Relaxed crystal structures

NiRh2O4 (I41md), relaxed in r2SCAN+U:
{"group": "I4_1md", "cell": {"a": 6.106, "c": 8.269}, "sites": [["Ni", "4a", 0, 0, 0], ["Rh", "8b", 0, 0.2486, 0.6172], ["O", "8b", 0, 0.2196, 0.3685], ["O", "8b", 0, 0.2723, 0.8628]]}

Ni8CrRh15O32 (Cm), relaxed in r2SCAN+U:
{"group": "Cm", "cell": {"a": 12.157, "b": 12.215, "c": 10.212, "beta": 125.96}, "sites": [["Ni", "2a", 0, 0, 0], ["Ni", "2a", 0.1254, 0, 0.751], ["Ni", "2a", 0.4998, 0, 0.0025], ["Ni", "2a", 0.6258, 0, 0.7541], ["Ni", "4b", 0.0013, 0.249, 0.5014], ["Ni", "4b", 0.1248, 0.25, 0.2538], ["Cr", "2a", 0.3111, 0, 0.3711], ["Rh", "2a", 0.0595, 0, 0.3676], ["Rh", "2a", 0.5569, 0, 0.3719], ["Rh", "2a", 0.8089, 0, 0.3688], ["Rh", "4b", 0.0585, 0.2498, 0.8697], ["Rh", "4b", 0.3083, 0.1255, 0.1226], ["Rh", "4b", 0.3088, 0.3744, 0.119], ["Rh", "4b", 0.3091, 0.3756, 0.6196], ["Rh", "4b", 0.31, 0.2487, 0.8698], ["Rh", "4b", 0.3107, 0.1239, 0.6175], ["O", "2a", 0.1939, 0, 0.6127], ["O", "2a", 0.2003, 0, 0.128], ["O", "2a", 0.419, 0, 0.124], ["O", "2a", 0.4224, 0, 0.611], ["O", "2a", 0.6935, 0, 0.6166], ["O", "2a", 0.699, 0, 0.1198], ["O", "2a", 0.9196, 0, 0.1195], ["O", "2a", 0.9205, 0, 0.6146], ["O", "4b", 0.1831, 0.3907, 0.3708], ["O", "4b", 0.1855, 0.1389, 0.873], ["O", "4b", 0.1851, 0.3592, 0.8709], ["O", "4b", 0.1877, 0.1088, 0.3684], ["O", "4b", 0.1921, 0.2507, 0.1153], ["O", "4b", 0.201, 0.2486, 0.6211], ["O", "4b", 0.4201, 0.249, 0.1155], ["O", "4b", 0.4208, 0.2507, 0.621], ["O", "4b", 0.4292, 0.1138, 0.3686], ["O", "4b", 0.4308, 0.3635, 0.8646], ["O", "4b", 0.4319, 0.1353, 0.8637], ["O", "4b", 0.432, 0.3869, 0.3644]]}

Ni8Rh15ZrO32 (P1), relaxed in r2SCAN+U:
{"group": "P1", "cell": {"a": 8.632, "b": 10.225, "c": 10.397, "alpha": 72.76, "beta": 65.09, "gamma": 114.63}, "sites": [["Ni", "1a", 0.5, 0.9337, 0.6837], ["Ni", "1a", -0.0184, 0.1768, 0.9525], ["Ni", "1a", 0.0062, 0.816, 0.0545], ["Ni", "1a", 0.4996, 0.5652, 0.8232], ["Ni", "1a", 0.5002, 0.4337, 0.1803], ["Ni", "1a", 0.0584, 0.7232, 0.4218], ["Ni", "1a", -0.0047, 0.3135, 0.5583], ["Ni", "1a", 0.4561, 0.0198, 0.3142], ["Zr", "1a", 0.5077, 0.4882, 0.5045], ["Rh", "1a", -0.0119, 0.2385, 0.251], ["Rh", "1a", 0.2487, 0.6191, 0.1182], ["Rh", "1a", 0.7472, 0.8604, 0.3772], ["Rh", "1a", 0.2511, 0.6112, 0.6257], ["Rh", "1a", 0.7535, 0.8725, 0.8669], ["Rh", "1a", 0.5012, 0.7426, 0.2432], ["Rh", "1a", -0.009, 0.4888, 0.0001], ["Rh", "1a", 0.5017, -0.0028, 0.9901], ["Rh", "1a", 0.0087, 0.7484, 0.7432], ["Rh", "1a", 0.2498, 0.1241, 0.6203], ["Rh", "1a", 0.7491, 0.3726, 0.8675], ["Rh", "1a", 0.2493, 0.1233, 0.1163], ["Rh", "1a", 0.7508, 0.3734, 0.3691], ["Rh", "1a", 0.5008, 0.2525, 0.7421], ["Rh", "1a", 0.0059, 0.9987, 0.4921], ["O", "1a", 0.2858, 0.7592, 0.2208], ["O", "1a", 0.7699, -0.0032, 0.4849], ["O", "1a", 0.2093, 0.4731, 0.0174], ["O", "1a", 0.7263, 0.7296, 0.2566], ["O", "1a", -0.002, 0.3796, 0.3546], ["O", "1a", 0.501, 0.6236, 0.6224], ["O", "1a", 0.5013, 0.8565, 0.882], ["O", "1a", 0.0116, 0.609, 0.6368], ["O", "1a", 0.5024, 0.6364, 0.1017], ["O", "1a", -0.0094, 0.3793, 0.8627], ["O", "1a", 0.4968, 0.8414, 0.3888], ["O", "1a", -0.0004, 0.6066, 0.1273], ["O", "1a", 0.2772, 0.5049, 0.4805], ["O", "1a", 0.7892, 0.7656, 0.7286], ["O", "1a", 0.7227, 0.9787, 0.0055], ["O", "1a", 0.2287, 0.7246, 0.7569], ["O", "1a", 0.251, 0.2466, 0.7489], ["O", "1a", 0.7742, 0.5066, 0.9771], ["O", "1a", 0.2285, 0.9895, 0.5116], ["O", "1a", 0.7178, 0.2351, 0.7567], ["O", "1a", 0.0045, 0.8838, 0.8532], ["O", "1a", 0.498, 0.1347, 0.0974], ["O", "1a", 0.4993, 0.356, 0.3787], ["O", "1a", -0.0149, 0.096, 0.1463], ["O", "1a", 0.5008, 0.1411, 0.608], ["O", "1a", 0.0098, 0.8925, 0.3526], ["O", "1a", 0.5, 0.3613, 0.8775], ["O", "1a", 0.0006, 0.1091, 0.6276], ["O", "1a", 0.2833, 0.0168, 0.9741], ["O", "1a", 0.7648, 0.2563, 0.2407], ["O", "1a", 0.753, 0.4943, 0.5005], ["O", "1a", 0.2245, 0.2321, 0.2511]]}

CuNi8Rh15O32 (Cm), relaxed in r2SCAN+U:
{"group": "Cm", "cell": {"a": 12.175, "b": 12.207, "c": 10.225, "beta": 126.22}, "sites": [["Cu", "2a", 0, 0, 0], ["Ni", "2a", 0.1855, 0, 0.6188], ["Ni", "2a", 0.3088, 0, 0.3683], ["Ni", "2a", 0.6865, 0, 0.6183], ["Ni", "2a", 0.8107, 0, 0.3681], ["Ni", "4b", 0.1853, 0.2493, 0.1167], ["Ni", "4b", 0.31, 0.25, 0.8697], ["Rh", "2a", 0.2514, 0, 0.0023], ["Rh", "2a", 0.5015, 0, 0.0017], ["Rh", "2a", 0.754, 0, 0.9999], ["Rh", "4b", 0.0011, 0.1237, 0.753], ["Rh", "4b", 0.0012, 0.2491, 0.5011], ["Rh", "4b", 0.0021, 0.1253, 0.2485], ["Rh", "4b", 0.0018, 0.3743, 0.2516], ["Rh", "4b", 0.002, 0.3756, 0.7513], ["Rh", "4b", 0.2525, 0.2499, 0.501], ["O", "2a", 0.1102, 0, 0.2459], ["O", "2a", 0.1173, 0, 0.7566], ["O", "2a", 0.3903, 0, 0.7556], ["O", "2a", 0.3911, 0, 0.2509], ["O", "2a", 0.6115, 0, 0.2509], ["O", "2a", 0.6178, 0, 0.7546], ["O", "2a", 0.8901, 0, 0.7575], ["O", "2a", 0.8921, 0, 0.2484], ["O", "4b", 0.1107, 0.2491, 0.7506], ["O", "4b", 0.1181, 0.2506, 0.2548], ["O", "4b", 0.125, 0.1087, 0.0004], ["O", "4b", 0.126, 0.1394, 0.4986], ["O", "4b", 0.1263, 0.3594, 0.5004], ["O", "4b", 0.1275, 0.3904, 0.0005], ["O", "4b", 0.3785, 0.1135, 0.0058], ["O", "4b", 0.379, 0.3644, 0.5062], ["O", "4b", 0.3796, 0.1364, 0.5056], ["O", "4b", 0.38, 0.3864, 0.0039], ["O", "4b", 0.3904, 0.2508, 0.255], ["O", "4b", 0.391, 0.2497, 0.7503]]}

Ni8CoRh15O32 (P-1), relaxed in HSE06:
{"group": "P-1", "cell": {"a": 8.334, "b": 8.469, "c": 10.363, "alpha": 113.59, "beta": 113.19, "gamma": 90.51}, "sites": [["Ni", "2i", 0.0557, 0.5632, 0.8755], ["Ni", "2i", 0.1808, 0.1884, 0.6268], ["Ni", "2i", 0.3113, 0.3074, 0.3733], ["Ni", "2i", 0.4405, 0.9378, 0.1247], ["Co", "1a", 0, 0, 0], ["Rh", "1e", 0.5, 0.5, 0], ["Rh", "1f", 0.5, 0, 0.5], ["Rh", "1g", 0, 0.5, 0.5], ["Rh", "2i", 0.1227, 0.8858, 0.2501], ["Rh", "2i", 0.1313, 0.871, 0.7592], ["Rh", "2i", 0.2478, 0.2489, 0.0042], ["Rh", "2i", 0.2476, 0.7519, 0.5001], ["Rh", "2i", 0.3686, 0.6296, 0.2471], ["Rh", "2i", 0.3772, 0.6164, 0.7451], ["O", "2i", 0.004, 0.7828, 0.015], ["O", "2i", 0.0155, 0.7488, 0.5226], ["O", "2i", 0.1009, 0.113, 0.2238], ["O", "2i", 0.1304, 0.6211, 0.7384], ["O", "2i", 0.1308, 0.1138, 0.7689], ["O", "2i", 0.1316, 0.6531, 0.2632], ["O", "2i", 0.231, 0.006, 0.9977], ["O", "2i", 0.2465, 0.5139, 0.5067], ["O", "2i", 0.2503, 0.9885, 0.4904], ["O", "2i", 0.2593, 0.4935, 0.0083], ["O", "2i", 0.3658, 0.8512, 0.7368], ["O", "2i", 0.3715, 0.3865, 0.2405], ["O", "2i", 0.3705, 0.8782, 0.2627], ["O", "2i", 0.3927, 0.3842, 0.7616], ["O", "2i", 0.4794, 0.7528, 0.4819], ["O", "2i", 0.4983, 0.272, 0.0195]]}

Ni8Rh15TiO32 (Cm), relaxed in r2SCAN+U:
{"group": "Cm", "cell": {"a": 12.171, "b": 12.249, "c": 10.174, "beta": 125.77}, "sites": [["Ni", "2a", 0, 0, 0], ["Ni", "2a", 0.1265, 0, 0.7524], ["Ni", "2a", 0.495, 0, 0.9918], ["Ni", "2a", 0.6258, 0, 0.7497], ["Ni", "4b", 0.0026, 0.2513, 0.4984], ["Ni", "4b", 0.1223, 0.2468, 0.249], ["Rh", "2a", 0.0675, 0, 0.385], ["Rh", "2a", 0.3165, 0, 0.3822], ["Rh", "2a", 0.5674, 0, 0.3782], ["Rh", "4b", 0.0669, 0.2496, 0.8819], ["Rh", "4b", 0.3154, 0.2518, 0.8818], ["Rh", "4b", 0.3145, 0.3761, 0.1352], ["Rh", "4b", 0.3158, 0.1245, 0.1314], ["Rh", "4b", 0.3174, 0.1259, 0.6326], ["Rh", "4b", 0.3173, 0.3746, 0.6284], ["Ti", "2a", 0.8113, 0, 0.3767], ["O", "2a", 0.2046, 0, 0.1359], ["O", "2a", 0.208, 0, 0.6333], ["O", "2a", 0.427, 0, 0.632], ["O", "2a", 0.4303, 0, 0.1331], ["O", "2a", 0.6974, 0, 0.1336], ["O", "2a", 0.7063, 0, 0.6267], ["O", "2a", 0.9282, 0, 0.6288], ["O", "2a", 0.931, 0, 0.1393], ["O", "4b", 0.1924, 0.383, 0.3811], ["O", "4b", 0.1934, 0.3648, 0.8887], ["O", "4b", 0.1939, 0.1125, 0.3871], ["O", "4b", 0.1945, 0.1372, 0.8864], ["O", "4b", 0.2045, 0.2491, 0.1308], ["O", "4b", 0.2065, 0.251, 0.636], ["O", "4b", 0.4233, 0.2522, 0.1308], ["O", "4b", 0.4335, 0.2497, 0.6359], ["O", "4b", 0.4399, 0.1419, 0.8805], ["O", "4b", 0.4399, 0.3613, 0.878], ["O", "4b", 0.4419, 0.1088, 0.3799], ["O", "4b", 0.4425, 0.3893, 0.3862]]}

Ni8MnRh15O32 (P1), relaxed in r2SCAN+U:
{"group": "P1", "cell": {"a": 8.655, "b": 10.218, "c": 10.32, "alpha": 73.28, "beta": 64.66, "gamma": 114.89}, "sites": [["Ni", "1a", 0.5, 0.9337, 0.6837], ["Ni", "1a", 0.0008, 0.1788, 0.9312], ["Ni", "1a", 0.0024, 0.8093, 0.0542], ["Ni", "1a", 0.5003, 0.558, 0.8074], ["Ni", "1a", 0.4994, 0.432, 0.184], ["Ni", "1a", 0.0051, 0.6904, 0.4432], ["Ni", "1a", -0.0076, 0.3056, 0.5591], ["Ni", "1a", 0.4992, 0.0555, 0.3081], ["Mn", "1a", 0.5076, 0.503, 0.4923], ["Rh", "1a", -0.0035, 0.2473, 0.249], ["Rh", "1a", 0.2494, 0.6226, 0.1243], ["Rh", "1a", 0.7497, 0.872, 0.3711], ["Rh", "1a", 0.2474, 0.6156, 0.6279], ["Rh", "1a", 0.7482, 0.8728, 0.8751], ["Rh", "1a", 0.4921, 0.742, 0.2535], ["Rh", "1a", -0.0001, 0.4965, 0.0009], ["Rh", "1a", 0.4937, -0.0039, 1.0025], ["Rh", "1a", 0.0026, 0.7496, 0.7493], ["Rh", "1a", 0.2543, 0.1293, 0.6216], ["Rh", "1a", 0.7498, 0.3714, 0.8783], ["Rh", "1a", 0.2479, 0.1257, 0.1225], ["Rh", "1a", 0.7515, 0.377, 0.3742], ["Rh", "1a", 0.5074, 0.2542, 0.7466], ["Rh", "1a", -0.0005, 0.9978, 0.4991], ["O", "1a", 0.2704, 0.7561, 0.2386], ["O", "1a", 0.778, 0.0098, 0.4835], ["O", "1a", 0.227, 0.4873, 0.0129], ["O", "1a", 0.725, 0.7358, 0.2599], ["O", "1a", -0.0031, 0.3856, 0.358], ["O", "1a", 0.5031, 0.6295, 0.6033], ["O", "1a", 0.4993, 0.8639, 0.8881], ["O", "1a", 0.0023, 0.6081, 0.6446], ["O", "1a", 0.4977, 0.6352, 0.115], ["O", "1a", -0.0034, 0.3812, 0.8695], ["O", "1a", 0.4943, 0.8518, 0.392], ["O", "1a", 0.0022, 0.6093, 0.1366], ["O", "1a", 0.2606, 0.5055, 0.4926], ["O", "1a", 0.7746, 0.7608, 0.7401], ["O", "1a", 0.7144, 0.9802, 0.0166], ["O", "1a", 0.2217, 0.7318, 0.7642], ["O", "1a", 0.2911, 0.2731, 0.7275], ["O", "1a", 0.7817, 0.5133, 0.9856], ["O", "1a", 0.2276, 0.9906, 0.5124], ["O", "1a", 0.7236, 0.2362, 0.7675], ["O", "1a", 0.0027, 0.892, 0.8556], ["O", "1a", 0.4922, 0.1349, 0.1134], ["O", "1a", 0.5053, 0.3745, 0.3857], ["O", "1a", -0.0028, 0.1134, 0.1363], ["O", "1a", 0.5015, 0.1404, 0.6145], ["O", "1a", 0, 0.8905, 0.3584], ["O", "1a", 0.5055, 0.3624, 0.8868], ["O", "1a", 0, 0.108, 0.6379], ["O", "1a", 0.2724, 0.0145, 0.9878], ["O", "1a", 0.7692, 0.2605, 0.2415], ["O", "1a", 0.7414, 0.4897, 0.5088], ["O", "1a", 0.2173, 0.2335, 0.2638]]}

Ni8MnRh15O32 (P1), relaxed in HSE06:
{"group": "P1", "cell": {"a": 8.61, "b": 10.214, "c": 10.268, "alpha": 73.03, "beta": 64.87, "gamma": 114.91}, "sites": [["Ni", "1a", 0.5, 0.9337, 0.6837], ["Ni", "1a", -0.0007, 0.1739, 0.9255], ["Ni", "1a", 0.0007, 0.8026, 0.0495], ["Ni", "1a", 0.5011, 0.5586, 0.8063], ["Ni", "1a", 0.4994, 0.425, 0.1759], ["Ni", "1a", 0.0057, 0.6831, 0.4341], ["Ni", "1a", -0.0067, 0.3008, 0.5521], ["Ni", "1a", 0.4996, 0.0497, 0.2995], ["Mn", "1a", 0.5064, 0.4955, 0.4877], ["Rh", "1a", -0.0129, 0.2362, 0.2463], ["Rh", "1a", 0.2479, 0.6129, 0.1193], ["Rh", "1a", 0.7469, 0.8619, 0.3684], ["Rh", "1a", 0.249, 0.6086, 0.6215], ["Rh", "1a", 0.7505, 0.8648, 0.8683], ["Rh", "1a", 0.4927, 0.7342, 0.2468], ["Rh", "1a", -0.0003, 0.4912, -0.0072], ["Rh", "1a", 0.4948, -0.0108, 0.9945], ["Rh", "1a", 0.0121, 0.7479, 0.7367], ["Rh", "1a", 0.2552, 0.1257, 0.6108], ["Rh", "1a", 0.7505, 0.3676, 0.8676], ["Rh", "1a", 0.247, 0.1204, 0.1136], ["Rh", "1a", 0.7512, 0.3728, 0.3643], ["Rh", "1a", 0.507, 0.2482, 0.7372], ["Rh", "1a", -0.0004, 0.9926, 0.4911], ["O", "1a", 0.2733, 0.7489, 0.2294], ["O", "1a", 0.7675, -0.0047, 0.4822], ["O", "1a", 0.2147, 0.4732, 0.0122], ["O", "1a", 0.7224, 0.7258, 0.2581], ["O", "1a", -0.0084, 0.376, 0.352], ["O", "1a", 0.5024, 0.6171, 0.6017], ["O", "1a", 0.5, 0.851, 0.8854], ["O", "1a", 0.0075, 0.605, 0.6348], ["O", "1a", 0.4979, 0.627, 0.1086], ["O", "1a", -0.0064, 0.3751, 0.8634], ["O", "1a", 0.4945, 0.8424, 0.3847], ["O", "1a", 0.0055, 0.6042, 0.1268], ["O", "1a", 0.2601, 0.4999, 0.4859], ["O", "1a", 0.7866, 0.7586, 0.7273], ["O", "1a", 0.715, 0.9716, 0.0084], ["O", "1a", 0.2322, 0.7273, 0.7519], ["O", "1a", 0.2911, 0.2671, 0.7165], ["O", "1a", 0.7856, 0.5107, 0.9722], ["O", "1a", 0.231, 0.9888, 0.5007], ["O", "1a", 0.7219, 0.2297, 0.7598], ["O", "1a", 0.009, 0.8878, 0.844], ["O", "1a", 0.4933, 0.1297, 0.1013], ["O", "1a", 0.505, 0.371, 0.377], ["O", "1a", -0.0092, 0.1033, 0.1335], ["O", "1a", 0.5016, 0.1388, 0.6005], ["O", "1a", 0.0026, 0.8868, 0.3506], ["O", "1a", 0.5051, 0.3577, 0.8732], ["O", "1a", -0.0032, 0.0994, 0.6316], ["O", "1a", 0.2736, 0.0085, 0.9797], ["O", "1a", 0.7661, 0.2559, 0.233], ["O", "1a", 0.7426, 0.482, 0.4997], ["O", "1a", 0.2131, 0.2265, 0.2548]]}
